Relaxed surfaces of Sc3MgN (Pm-3m)

Miller indices refer to the conventional cell with roughly a = 4.5 Å. A slab's termination, or an adsorbate's site, needn't be the most stable one. Unless it was free, the lattice is the bulk crystal's, which may come from another functional.

A (100) slab (2 Mg, 2 N and 6 Sc atoms), relaxed in r2SCAN with the first 5 atoms held:
10
Lattice="4.5129 0 0 0 4.5129 0 0 0 21.6693" pbc="T T F"
Mg 0 0 6.28
Sc 2.256 2.256 6.359
Sc 2.256 0 8.456
Sc 0 2.256 8.456
N 2.256 2.256 8.456
Mg 0 0 10.713
Sc 2.256 2.256 10.713
N 2.256 2.256 12.865
Sc 2.256 0 12.971
Sc 0 2.256 12.971

A (100) slab with O added as an adsorbate (4 Mg, 4 N, 1 O and 12 Sc atoms), relaxed in r2SCAN with the first 10 atoms held:
21
Lattice="4.5129 4.5129 0 -4.5129 4.5129 0 0 0 21.6693" pbc="T T F"
Mg 0 0 6.28
Mg 0 4.513 6.28
Sc -2.256 2.256 6.359
Sc 2.256 2.256 6.359
N -2.256 2.256 8.456
Sc 0 2.256 8.456
N 2.256 2.256 8.456
Sc -2.256 4.513 8.456
Sc 2.256 4.513 8.456
Sc 0 6.769 8.456
Mg 0 0 10.64
Sc -2.257 2.256 10.714
Sc 2.256 2.256 10.714
Mg 0 4.513 10.754
N -2.256 2.257 12.85
N 2.256 2.256 12.851
Sc 0 2.178 12.985
Sc -2.335 4.513 12.985
Sc 2.335 4.513 12.985
Sc 0 6.848 12.985
O 0.002 0.002 13.375

A (100) slab with O added as an adsorbate (4 Mg, 4 N, 1 O and 12 Sc atoms), relaxed in r2SCAN with the first 10 atoms held:
21
Lattice="4.5129 4.5129 0 -4.5129 4.5129 0 0 0 21.6693" pbc="T T F"
Sc 0 2.256 6.198
Sc -2.256 4.513 6.198
Sc 2.256 4.513 6.198
Sc 0 6.769 6.198
N -2.256 2.256 6.304
N 2.256 2.256 6.304
Mg 0 0 8.456
Sc -2.256 2.256 8.456
Sc 2.256 2.256 8.456
Mg 0 4.513 8.456
N -2.256 2.256 10.743
Sc 0 2.256 10.658
N 2.256 2.257 10.743
Sc 2.256 4.513 10.711
Sc 0 6.769 10.658
Sc -2.256 4.513 10.792
Sc 2.256 2.404 12.859
Mg -4.489 4.513 12.934
Mg -0.024 4.513 12.934
Sc 2.256 6.622 12.859
O 2.256 4.513 12.987

A (100) slab (3 Mg, 3 N and 9 Sc atoms), relaxed in r2SCAN with the first 5 atoms held:
15
Lattice="4.5129 0 0 0 4.5129 0 0 0 26.1822" pbc="T T F"
Mg 0 0 11.963
Sc 2.256 2.256 11.963
Sc 2.256 0 14.219
Sc 0 2.256 14.219
N 2.256 2.256 14.219
Mg 0 0 7.525
Sc 2.256 2.256 7.613
Sc 2.256 0 9.726
Sc 0 2.256 9.726
N 2.256 2.256 9.707
Mg 0 0 16.49
Sc 2.256 2.256 16.481
N 2.256 2.256 18.642
Sc 2.256 0 18.744
Sc 0 2.256 18.744

A (310) slab (8 Mg, 8 N and 24 Sc atoms), relaxed in r2SCAN with the first 15 atoms held:
40
Lattice="4.5129 0 0 0 14.2709 0 0 0 27.0303" pbc="T T F"
Sc 2.256 2.141 11.731
Sc 2.256 9.276 11.731
Sc 0 0 12.445
N 2.256 0 12.445
Mg 0 7.135 12.445
Sc 2.256 4.995 13.158
Sc 2.256 12.13 13.158
Mg 0 2.854 13.872
Sc 0 9.99 13.872
N 2.256 9.99 13.872
Sc 2.256 0.714 14.585
Sc 2.256 7.849 14.585
Sc 0 5.708 15.299
N 2.256 5.708 15.299
Mg 0 12.844 15.299
Sc 2.256 0.305 7.453
Sc 0 12.647 8.272
N 2.256 12.72 8.27
Sc 2.256 10.594 8.856
Sc 2.256 3.598 8.983
Mg 0 1.412 9.442
Sc 0 8.552 9.577
N 2.256 8.565 9.683
Sc 2.256 6.477 10.334
Sc 2.256 13.504 10.345
Sc 0 4.293 11.025
N 2.256 4.292 10.962
Mg 0 11.379 11.048
Sc 2.256 3.571 15.965
Sc 2.256 10.649 16.086
Sc 0 1.435 16.731
N 2.256 1.464 16.743
Mg 0 8.476 16.72
Sc 2.256 6.378 17.296
Sc 2.256 13.579 17.542
N 2.256 11.566 17.926
Mg 0 4.31 18.081
Sc 0 11.447 18.146
Sc 2.256 2.224 18.696
Mg 0 0.248 19.618

A (110) slab (10 Mg, 10 N and 30 Sc atoms), relaxed in r2SCAN:
50
Lattice="6.3822 0 0 0 9.0257 0 0 0 30.8554" pbc="T T F"
Sc 1.694 6.769 7.54
Sc 4.688 6.769 7.54
Mg 0 0.017 8.899
Mg 0 4.496 8.899
Sc 3.191 0.195 8.951
Sc 3.191 4.318 8.951
N 3.191 6.769 9.027
N 3.191 2.256 9.381
Sc 1.623 6.769 10.596
Sc 4.759 6.769 10.596
Sc 1.581 2.256 10.697
Sc 4.801 2.256 10.697
Sc 0 4.52 12.238
Mg 3.191 4.527 12.238
N 0 6.769 12.2
Sc 0 9.018 12.238
Mg 3.191 9.012 12.238
N 0 2.256 12.297
Sc 1.592 6.769 13.811
Sc 4.79 6.769 13.811
Sc 1.596 2.256 13.853
Sc 4.786 2.256 13.853
Mg 0 0 15.428
Sc 3.191 0 15.428
N 3.191 2.256 15.435
Mg 0 4.513 15.428
Sc 3.191 4.513 15.428
N 3.191 6.769 15.42
Sc 1.592 2.256 17.044
Sc 4.79 2.256 17.044
Sc 1.596 6.769 17.002
Sc 4.786 6.769 17.002
Sc 0 0.008 18.617
Mg 3.191 0.014 18.617
Sc 0 4.505 18.617
Mg 3.191 4.499 18.617
N 0 6.769 18.558
N 0 2.256 18.655
Sc 1.581 6.769 20.158
Sc 4.801 6.769 20.158
Sc 1.623 2.256 20.26
Sc 4.759 2.256 20.26
N 3.191 6.769 21.475
N 3.191 2.256 21.828
Sc 3.191 4.708 21.905
Sc 3.191 8.831 21.905
Mg 0 4.53 21.956
Mg 0 9.009 21.956
Sc 1.694 2.256 23.316
Sc 4.688 2.256 23.316

A (210) slab (12 Mg, 12 N and 36 Sc atoms), relaxed in r2SCAN:
60
Lattice="9.0257 0 0 0 10.0911 0 0 0 27.0093" pbc="T T F"
Sc 2.26 0.703 7.531
Mg 0.002 5.82 7.516
Sc 8.827 9.009 8.449
N 2.387 9.096 8.533
Sc 4.67 9.097 8.497
Sc 6.557 4.048 8.604
Sc 2.496 4.115 8.575
N 6.768 8.944 8.759
Mg 0.021 2.064 9.284
Mg 4.48 1.993 9.441
Sc 2.323 7.098 9.387
Sc 6.696 7.001 9.507
Sc 9.022 5.046 10.341
Sc 6.795 0.045 10.501
N 6.71 4.993 10.487
N 2.291 5.059 10.459
Sc 2.229 10.075 10.489
Sc 4.496 5.047 10.656
Sc 2.23 3.042 11.497
Sc 6.783 3.024 11.519
Mg 4.511 8.078 11.506
Mg 9.018 8.054 11.475
N 2.245 1.013 12.483
Sc 4.512 1.007 12.471
N 6.774 1.018 12.517
Sc 9.022 1.019 12.519
Sc 6.804 6.036 12.516
Sc 2.207 6.072 12.472
Mg 4.508 4.023 13.548
Mg 9.021 4.05 13.461
Sc 2.254 9.085 13.51
Sc 6.766 9.079 13.499
Sc 2.291 2.037 14.493
Sc 6.72 2.001 14.537
Sc -0.001 7.066 14.538
N 2.261 7.055 14.492
Sc 4.509 7.054 14.49
N 6.758 7.06 14.526
Mg 4.505 0.019 15.534
Sc 2.271 5.049 15.49
Sc 6.743 5.03 15.512
Mg 9.024 10.086 15.503
Sc 9.009 3.026 16.353
N 2.197 3.08 16.522
Sc 2.282 8.028 16.508
Sc 6.741 8.089 16.52
N 6.804 3.013 16.55
Sc 4.509 3.027 16.669
Sc 2.183 1.072 17.502
Sc 6.836 0.974 17.623
Mg 8.993 6.08 17.569
Mg 4.534 6.009 17.725
N 2.255 9.22 18.251
Sc 2.044 4.025 18.405
Sc 7.009 3.958 18.435
Sc 0.157 9.067 18.512
N 6.9 9.068 18.476
Sc 4.314 9.155 18.56
Mg 4.515 2.253 19.493
Sc 6.772 7.369 19.478
